Relaxed structures: I-43m Pd16S7(110) on P63/mmc Ti2AlN(0001)

2 cells of Pd16S7(110) on 15 of Ti2AlN(0001), with [1-11] along [5-4-10]; the film is strained by +1.7% and −0.3% in the plane and −0.7% along its normal. The learned potential PET-MAD placed the film on the substrate, for up to three pairs of terminations. DFT then relaxed up to 6 Å on each side of the interface, with the rest of the substrate held and the rest of the film rigid, and the same atoms of each slab alone.

The interface (30 Al, 30 N, 64 Pd, 28 S and 60 Ti atoms), relaxed in r2SCAN+rVV10:
212
Lattice="-1.4876 7.7296 0 -14.8756 0 0 0 0 38.4" pbc="T T F"
Al -14.874 1.715 7.098
Al -11.899 1.715 7.098
Al -8.924 1.715 7.098
Al -5.949 1.715 7.098
Al -2.974 1.715 7.098
Al -13.387 4.291 7.098
Al -10.412 4.291 7.098
Al -7.437 4.291 7.098
Al -4.462 4.291 7.098
Al -1.486 4.291 7.098
Al -14.874 6.868 7.098
Al -11.899 6.868 7.098
Al -8.924 6.868 7.098
Al -5.949 6.868 7.098
Al -2.974 6.868 7.098
Ti -13.388 0.858 9.325
Ti -10.413 0.858 9.325
Ti -7.438 0.858 9.325
Ti -4.463 0.858 9.325
Ti -1.488 0.858 9.325
Ti -14.876 3.434 9.325
Ti -11.901 3.434 9.325
Ti -8.926 3.434 9.325
Ti -5.95 3.434 9.325
Ti -2.975 3.434 9.325
Ti -13.388 6.011 9.325
Ti -10.413 6.011 9.325
Ti -7.438 6.011 9.325
Ti -4.463 6.011 9.325
Ti -1.488 6.011 9.325
N -11.902 0.001 10.497
N -8.927 0.001 10.497
N -5.951 0.001 10.497
N -2.976 0.001 10.497
N -0.001 0.001 10.497
N -13.389 2.577 10.497
N -10.414 2.577 10.497
N -7.439 2.577 10.497
N -4.464 2.577 10.497
N -1.489 2.577 10.497
N -14.877 5.154 10.497
N -11.902 5.154 10.497
N -8.927 5.154 10.497
N -5.951 5.154 10.497
N -2.976 5.154 10.497
Ti -14.877 1.718 11.658
Ti -11.902 1.718 11.658
Ti -8.926 1.718 11.658
Ti -5.951 1.718 11.658
Ti -2.976 1.718 11.658
Ti -13.389 4.294 11.658
Ti -10.414 4.294 11.658
Ti -7.439 4.294 11.658
Ti -4.464 4.294 11.658
Ti -1.488 4.294 11.658
Ti -14.877 6.871 11.658
Ti -11.902 6.871 11.658
Ti -8.926 6.871 11.658
Ti -5.951 6.871 11.658
Ti -2.976 6.871 11.658
Al -13.388 0.859 13.864
Al -10.413 0.859 13.864
Al -7.438 0.859 13.864
Al -4.463 0.859 13.864
Al -1.488 0.859 13.864
Al -14.876 3.435 13.864
Al -11.9 3.435 13.864
Al -8.925 3.435 13.864
Al -5.95 3.435 13.864
Al -2.975 3.435 13.864
Al -13.388 6.012 13.864
Al -10.413 6.012 13.864
Al -7.438 6.012 13.864
Al -4.463 6.012 13.864
Al -1.488 6.012 13.864
Ti -14.866 1.716 16.065
Ti -11.898 1.7 16.07
Ti -8.914 1.723 16.078
Ti -5.941 1.723 16.098
Ti -2.98 1.725 16.099
Ti -13.382 4.299 16.079
Ti -10.406 4.296 16.116
Ti -7.432 4.311 16.124
Ti -4.458 4.3 16.133
Ti -1.484 4.29 16.096
Ti -14.874 6.865 16.094
Ti -11.904 6.851 16.099
Ti -8.916 6.855 16.101
Ti -5.951 6.879 16.124
Ti -2.978 6.878 16.085
N -14.847 0.009 17.233
N -13.362 2.569 17.195
N -10.402 2.552 17.214
N -1.478 2.576 17.223
N -2.978 5.145 17.249
N -10.423 7.715 17.244
N -5.94 0.011 17.285
N -2.969 0.033 17.27
N -7.442 2.593 17.257
N -4.436 2.598 17.256
N -14.888 5.137 17.259
N -11.927 5.139 17.277
N -8.923 5.142 17.294
N -5.937 5.157 17.317
N -13.397 7.699 17.266
Ti -10.413 0.835 18.37
Ti -7.456 0.835 18.354
Ti -13.343 0.873 18.447
Ti -1.424 0.887 18.37
Ti -14.824 3.373 18.397
Ti -11.849 3.403 18.4
Ti -5.953 3.409 18.436
Ti -1.519 6.038 18.373
Ti -4.442 6.069 18.439
Ti -4.481 0.914 18.455
Ti -8.937 3.419 18.461
Ti -2.934 3.439 18.509
Ti -13.431 5.984 18.457
Ti -10.434 6.003 18.453
Ti -7.442 6.022 18.491
S -13.188 2.878 20.187
S -7.424 4.136 20.175
S -5.921 6.924 20.227
S -9.034 6.967 20.163
S -1.349 2.561 20.267
S -15.274 7.15 20.259
Pd -12.121 6.821 20.428
Pd -2.697 0.697 20.544
Pd -10.044 1.811 20.541
Pd -4.55 2.876 20.514
Pd -10.832 4.481 20.484
Pd -15.537 4.839 20.506
Pd -3.315 5.378 20.507
Pd -7.199 1.794 20.578
Pd -12.501 1.12 21.598
Pd -13.322 4.471 21.901
Pd -5.773 5.108 21.872
Pd -2.028 7.352 21.916
Pd -5.176 0.645 21.994
Pd -8.779 3.742 22.032
S -10.383 0.271 22.491
Pd -15.221 2.407 22.485
S -3.676 4.024 22.513
Pd -8.497 6.434 22.503
Pd -11.116 5.831 23.037
Pd -8.305 1.053 23.098
Pd -2.916 1.911 23.113
Pd -1.58 4.843 23.105
S -6.271 1.876 23.549
S -14.415 5.704 23.516
S -3.642 7.555 23.527
S -10.4 3.752 23.599
Pd -13.682 0.09 24.018
Pd -12.456 2.884 24.025
Pd -6.995 3.982 24.086
Pd -5.732 6.798 24.073
Pd -11.011 0.538 24.639
Pd -4.298 4.407 24.644
S -14.545 2.149 24.685
S -7.841 6.068 24.676
Pd -4.715 1.674 25.161
Pd -9.204 2.611 25.173
Pd -12.897 5.539 25.161
Pd -2.51 6.475 25.173
Pd -1.881 3.223 25.293
Pd -10.063 7.087 25.293
S -11.642 0.863 26.731
Pd -0.545 0.947 26.731
Pd -11.466 3.143 26.703
Pd -6.534 3.084 26.705
Pd -14.189 3.694 26.708
S -4.948 4.728 26.731
Pd -8.726 4.812 26.731
Pd -14.716 6.949 26.705
Pd -4.772 7.007 26.703
Pd -7.495 7.559 26.708
S -8.088 1.368 26.784
S -3.03 1.584 26.764
S -1.395 5.233 26.784
S -11.211 5.449 26.764
Pd -1.782 3.196 28.224
Pd -9.964 7.061 28.224
Pd -4.752 1.677 28.35
Pd -9.267 2.655 28.373
Pd -12.933 5.542 28.35
Pd -2.573 6.52 28.373
S -14.474 2.178 28.556
S -7.78 6.043 28.556
Pd -10.891 0.485 28.83
Pd -4.197 4.35 28.83
Pd -13.656 0.111 29.217
Pd -12.394 2.903 29.234
Pd -6.962 3.976 29.217
Pd -5.7 6.768 29.234
S -6.334 1.895 30.02
S -14.516 5.76 30.02
S -10.417 3.76 30.06
S -3.723 7.625 30.06
Pd -8.34 0.975 30.427
Pd -2.915 2.014 30.435
Pd -1.646 4.84 30.427
Pd -11.096 5.879 30.435
Pd -15.055 2.432 30.719
Pd -8.361 6.297 30.719
S -10.429 0.224 31.109
S -3.735 4.089 31.109
Pd -5.065 0.571 31.28
Pd -8.581 3.584 31.31
Pd -13.246 4.436 31.28
Pd -1.887 7.448 31.31
Pd -12.52 1.259 31.354
Pd -5.826 5.123 31.354

The strained slab of I-43m Pd16S7(110) alone (64 Pd and 28 S atoms), relaxed in r2SCAN+rVV10:
92
Lattice="-1.4876 7.7296 0 -14.8756 0 0 0 0 25.6" pbc="T T F"
S -1.091 2.916 7.308
S -12.12 3.249 7.299
S -7.098 3.53 7.273
S -9.275 6.776 7.308
S -5.424 7.119 7.297
S -15.276 7.399 7.274
Pd -7.569 1.302 7.508
Pd -2.635 1.261 7.522
Pd -10.817 5.121 7.521
Pd -15.754 5.173 7.51
Pd -10.393 1.793 7.835
Pd -4.902 3.034 7.794
Pd -3.706 5.658 7.843
Pd -13.079 6.896 7.788
Pd -13.055 1.481 8.548
Pd -6.371 5.351 8.535
Pd -5.132 0.585 8.918
Pd -8.765 3.651 8.889
Pd -13.314 4.45 8.917
Pd -2.07 7.516 8.887
S -10.329 0.149 9.441
S -3.631 4.01 9.442
Pd -15.292 2.569 9.48
Pd -8.601 6.435 9.481
Pd -8.311 1.044 10.064
Pd -2.922 1.913 10.079
Pd -1.615 4.907 10.066
Pd -11.106 5.78 10.078
S -6.245 1.828 10.511
S -10.355 3.683 10.54
S -14.426 5.693 10.511
S -3.66 7.545 10.539
Pd -13.696 0.085 11.015
Pd -12.439 2.897 11.046
Pd -7.001 3.952 11.013
Pd -5.745 6.76 11.045
Pd -11.017 0.527 11.566
Pd -4.322 4.391 11.567
S -14.541 2.16 11.656
S -7.847 6.025 11.657
Pd -4.707 1.661 12.13
Pd -9.195 2.598 12.142
Pd -12.888 5.526 12.13
Pd -2.501 6.462 12.142
Pd -1.872 3.21 12.262
Pd -10.054 7.074 12.262
S -11.633 0.85 13.7
Pd -0.536 0.934 13.699
S -3.021 1.571 13.733
Pd -11.458 3.13 13.672
Pd -6.526 3.071 13.674
Pd -14.181 3.681 13.677
S -4.939 4.715 13.7
Pd -8.717 4.799 13.699
S -11.203 5.436 13.733
Pd -14.707 6.936 13.674
Pd -4.763 6.994 13.672
Pd -7.487 7.546 13.677
S -8.08 1.355 13.753
S -1.386 5.22 13.753
Pd -1.774 3.183 15.192
Pd -9.955 7.048 15.192
Pd -4.743 1.664 15.319
Pd -9.258 2.642 15.342
Pd -12.925 5.529 15.319
Pd -2.564 6.507 15.342
S -14.465 2.165 15.525
S -7.771 6.03 15.525
Pd -10.883 0.472 15.799
Pd -4.188 4.337 15.799
Pd -13.647 0.098 16.186
Pd -12.385 2.89 16.203
Pd -6.953 3.963 16.186
Pd -5.691 6.755 16.203
S -6.326 1.882 16.988
S -10.409 3.747 17.029
S -14.507 5.747 16.988
S -3.714 7.612 17.029
Pd -8.332 0.962 17.396
Pd -2.906 2.001 17.404
Pd -1.638 4.827 17.396
Pd -11.088 5.866 17.404
Pd -15.046 2.419 17.688
Pd -8.352 6.284 17.688
S -10.42 0.211 18.077
S -3.726 4.076 18.077
Pd -5.056 0.558 18.249
Pd -13.238 4.423 18.249
Pd -12.511 1.246 18.323
Pd -8.572 3.571 18.279
Pd -5.817 5.111 18.323
Pd -1.878 7.435 18.279

The interface (30 Al, 30 N, 64 Pd, 28 S and 60 Ti atoms), relaxed in r2SCAN+rVV10:
212
Lattice="-1.4876 7.7296 0 -14.8756 0 0 0 0 38.4" pbc="T T F"
Al -14.874 1.715 7.172
Al -11.899 1.715 7.172
Al -8.924 1.715 7.172
Al -5.949 1.715 7.172
Al -2.974 1.715 7.172
Al -13.387 4.291 7.172
Al -10.412 4.291 7.172
Al -7.437 4.291 7.172
Al -4.462 4.291 7.172
Al -1.486 4.291 7.172
Al -14.874 6.868 7.172
Al -11.899 6.868 7.172
Al -8.924 6.868 7.172
Al -5.949 6.868 7.172
Al -2.974 6.868 7.172
Ti -13.388 0.858 9.399
Ti -10.413 0.858 9.399
Ti -7.438 0.858 9.399
Ti -4.463 0.858 9.399
Ti -1.488 0.858 9.399
Ti -14.876 3.434 9.399
Ti -11.901 3.434 9.399
Ti -8.926 3.434 9.399
Ti -5.95 3.434 9.399
Ti -2.975 3.434 9.399
Ti -13.388 6.011 9.399
Ti -10.413 6.011 9.399
Ti -7.438 6.011 9.399
Ti -4.463 6.011 9.399
Ti -1.488 6.011 9.399
N -11.902 0.001 10.571
N -8.927 0.001 10.571
N -5.951 0.001 10.571
N -2.976 0.001 10.571
N -0.001 0.001 10.571
N -13.389 2.577 10.571
N -10.414 2.577 10.571
N -7.439 2.577 10.571
N -4.464 2.577 10.571
N -1.489 2.577 10.571
N -14.877 5.154 10.571
N -11.902 5.154 10.571
N -8.927 5.154 10.571
N -5.951 5.154 10.571
N -2.976 5.154 10.571
Ti -14.877 1.718 11.732
Ti -11.902 1.718 11.732
Ti -8.926 1.718 11.732
Ti -5.951 1.718 11.732
Ti -2.976 1.718 11.732
Ti -13.389 4.294 11.732
Ti -10.414 4.294 11.732
Ti -7.439 4.294 11.732
Ti -4.464 4.294 11.732
Ti -1.488 4.294 11.732
Ti -14.877 6.871 11.732
Ti -11.902 6.871 11.732
Ti -8.926 6.871 11.732
Ti -5.951 6.871 11.732
Ti -2.976 6.871 11.732
Al -13.388 0.859 13.938
Al -10.413 0.859 13.938
Al -7.438 0.859 13.938
Al -4.463 0.859 13.938
Al -1.488 0.859 13.938
Al -14.876 3.435 13.938
Al -11.9 3.435 13.938
Al -8.925 3.435 13.938
Al -5.95 3.435 13.938
Al -2.975 3.435 13.938
Al -13.388 6.012 13.938
Al -10.413 6.012 13.938
Al -7.438 6.012 13.938
Al -4.463 6.012 13.938
Al -1.488 6.012 13.938
Ti -14.879 1.701 16.137
Ti -11.878 1.739 16.178
Ti -8.928 1.739 16.212
Ti -5.969 1.719 16.171
Ti -2.975 1.698 16.157
Ti -13.386 4.301 16.166
Ti -10.411 4.305 16.199
Ti -7.45 4.296 16.18
Ti -4.452 4.298 16.152
Ti -1.484 4.3 16.15
Ti -14.879 6.874 16.163
Ti -11.895 6.894 16.177
Ti -8.933 6.882 16.196
Ti -5.945 6.877 16.165
Ti -2.964 6.862 16.17
N -11.867 0.02 17.325
N -5.96 0.002 17.344
N -1.496 2.545 17.308
N -13.391 2.584 17.314
N -4.478 2.557 17.308
N -2.96 5.148 17.342
N -14.88 5.157 17.314
N -11.913 5.175 17.344
N -5.932 5.165 17.308
N -4.464 7.717 17.333
N -1.485 7.718 17.343
N -8.942 0.02 17.351
N -10.404 2.606 17.398
N -7.455 2.59 17.38
N -8.942 5.179 17.352
Ti -13.359 0.869 18.418
Ti -14.903 3.382 18.427
Ti -2.989 3.394 18.429
Ti -5.922 3.454 18.444
Ti -13.411 6.037 18.447
Ti -4.475 0.85 18.498
Ti -1.495 0.828 18.503
Ti -11.92 3.448 18.536
Ti -10.446 6.041 18.523
Ti -7.387 6 18.472
Ti -4.459 6.018 18.49
Ti -10.413 0.898 18.574
Ti -7.436 0.853 18.554
Ti -8.931 3.524 18.572
Ti -1.486 5.973 18.559
S -14.752 1.606 20.174
S -5.998 1.833 20.18
Pd -13.871 4.559 20.342
S -1.791 4.22 20.358
S -8.712 0.232 20.483
Pd -3.08 1.682 20.558
Pd -4.24 4.379 20.559
Pd -11.036 4.522 20.643
Pd -8.714 6.113 20.602
Pd -5.863 6.824 20.564
Pd -15.129 7.14 20.609
Pd -12.066 1.796 20.652
Pd -6.988 4.079 20.718
Pd -3.069 7.023 20.697
Pd -9.368 2.42 20.896
Pd -12.228 6.993 20.884
Pd -5.457 1.179 22.229
S -13.838 6.001 22.271
S -8.916 4.469 22.367
Pd -14.808 1.236 22.464
S -4.653 6.778 22.618
Pd -1.349 3.657 22.663
Pd -13.041 3.852 22.718
Pd -9.447 7.704 22.738
Pd -7.048 5.992 23.045
S -12.541 1.718 23.074
Pd -10.375 0.95 23.289
Pd -2.923 1.339 23.314
Pd -7.55 2.656 23.259
Pd -3.864 4.648 23.329
Pd -10.925 5.5 23.352
Pd -15.821 6.289 23.364
S -4.074 2.78 24.804
S -15.479 3.229 24.791
S -8.651 7.1 24.798
Pd -12.867 0.339 24.949
Pd -5.581 1.038 24.863
S -9.188 2.457 24.924
S -12.274 6.567 24.932
Pd -5.054 6.824 24.936
Pd -0.716 0.939 24.98
Pd -11.555 3.042 24.954
Pd -6.056 4.141 25.033
Pd -8.82 4.78 24.971
Pd -13.857 4.857 24.993
S -2.518 6.392 25.006
Pd -10.293 0.803 26.326
Pd -3.599 4.668 26.326
Pd -2.976 1.419 26.447
Pd -11.158 5.284 26.447
Pd -7.46 2.355 26.464
Pd -15.641 6.22 26.464
S -12.527 1.85 26.896
S -5.833 5.715 26.896
Pd -1.174 3.493 27.011
Pd -9.356 7.358 27.011
Pd -14.622 1.116 27.541
Pd -7.928 4.981 27.541
Pd -5.18 0.06 27.553
Pd -13.362 3.925 27.553
S -1.829 0.325 28.051
S -5.941 2.159 28.097
S -10.011 4.19 28.051
S -14.123 6.024 28.097
Pd -9.273 2.084 28.483
Pd -3.888 3.01 28.493
Pd -2.579 5.949 28.483
Pd -12.069 6.875 28.493
S -8.564 -0.001 29.144
Pd -11.82 1.48 29.113
S -1.87 3.864 29.144
Pd -5.126 5.345 29.113
Pd -3.419 0.367 29.697
Pd -7.04 3.41 29.693
Pd -11.601 4.232 29.697
Pd -15.222 7.275 29.693
Pd -14.116 2.586 29.895
Pd -7.422 6.451 29.895
Pd -7.338 0.99 30.819
Pd -1.853 2.236 30.779
Pd -15.52 4.855 30.819
Pd -10.035 6.101 30.779
Pd -4.594 2.726 31.063
Pd -9.535 2.756 31.056
Pd -12.776 6.59 31.063
Pd -2.841 6.621 31.056
S -14.931 0.8 31.24
S -8.237 4.665 31.24
S -5.102 0.473 31.279
S -11.112 1.126 31.262
S -13.284 4.337 31.279
S -4.418 4.991 31.262

The strained slab of I-43m Pd16S7(110) alone (64 Pd and 28 S atoms), relaxed in r2SCAN+rVV10:
92
Lattice="-1.4876 7.7296 0 -14.8756 0 0 0 0 25.6" pbc="T T F"
S -0.204 0.82 7.182
Pd -14.438 3.056 7.331
Pd -11.463 4.348 7.584
S -13.597 5.251 7.57
S -8.752 0.276 7.737
S -1.716 3.986 7.654
Pd -9.053 6.056 7.824
S -5.781 3.037 7.934
Pd -14.931 7.061 7.863
Pd -12.153 1.704 8.224
Pd -2.189 0.52 8.346
Pd -12.203 7.017 8.298
Pd -3.563 2.945 8.373
Pd -2.429 5.944 8.419
Pd -9.497 2.28 8.473
Pd -7.567 4.125 8.802
Pd -5.159 5.22 8.759
S -9.828 4.392 9.128
Pd -5.526 1.13 9.221
Pd -14.691 1.156 9.566
Pd -13.309 4.095 9.614
S -5.256 7.313 9.671
Pd -1.193 3.563 9.873
Pd -9.591 7.725 9.93
S -12.709 1.967 10.374
Pd -15.62 6.291 10.499
Pd -7.172 6.28 10.458
Pd -10.588 0.904 10.607
Pd -11.153 5.529 10.581
Pd -3.088 1.625 10.694
Pd -7.437 2.409 10.744
Pd -3.492 4.64 10.795
S -2.422 6.385 12.027
Pd -4.949 6.868 12.035
S -8.777 7.118 12.002
Pd -12.913 0.423 12.132
Pd -0.738 0.947 12.121
S -9.211 2.533 12.136
S -15.438 3.218 12.055
Pd -11.673 3.168 12.105
Pd -8.938 4.826 12.124
S -12.41 6.652 12.146
Pd -5.617 0.982 12.156
S -4.232 2.866 12.233
Pd -6.13 4.298 12.189
Pd -13.873 4.869 12.167
Pd -10.313 0.885 13.536
Pd -3.619 4.75 13.536
Pd -2.997 1.502 13.657
Pd -7.48 2.437 13.674
Pd -11.178 5.366 13.657
Pd -15.662 6.302 13.674
S -12.547 1.932 14.106
S -5.853 5.797 14.106
Pd -1.195 3.575 14.221
Pd -9.376 7.44 14.221
Pd -5.2 0.142 14.763
Pd -14.643 1.199 14.751
Pd -13.382 4.007 14.763
Pd -7.949 5.063 14.751
S -1.849 0.407 15.261
S -5.962 2.242 15.307
S -10.031 4.272 15.261
S -14.143 6.106 15.307
Pd -9.293 2.166 15.693
Pd -3.908 3.092 15.703
Pd -2.599 6.031 15.693
Pd -12.09 6.957 15.703
Pd -11.84 1.563 16.323
Pd -5.146 5.427 16.323
S -8.585 0.082 16.354
S -1.891 3.946 16.354
Pd -3.44 0.449 16.907
Pd -7.061 3.492 16.903
Pd -11.621 4.314 16.907
Pd -15.242 7.357 16.903
Pd -14.137 2.668 17.105
Pd -7.443 6.533 17.105
Pd -7.359 1.072 18.029
Pd -1.874 2.318 17.989
Pd -15.54 4.937 18.029
Pd -10.055 6.183 17.989
Pd -9.555 2.838 18.266
Pd -4.615 2.808 18.273
Pd -12.796 6.672 18.273
Pd -2.861 6.703 18.266
S -14.952 0.882 18.45
S -8.258 4.747 18.45
S -5.122 0.555 18.489
S -11.132 1.208 18.472
S -13.304 4.42 18.489
S -4.438 5.073 18.472
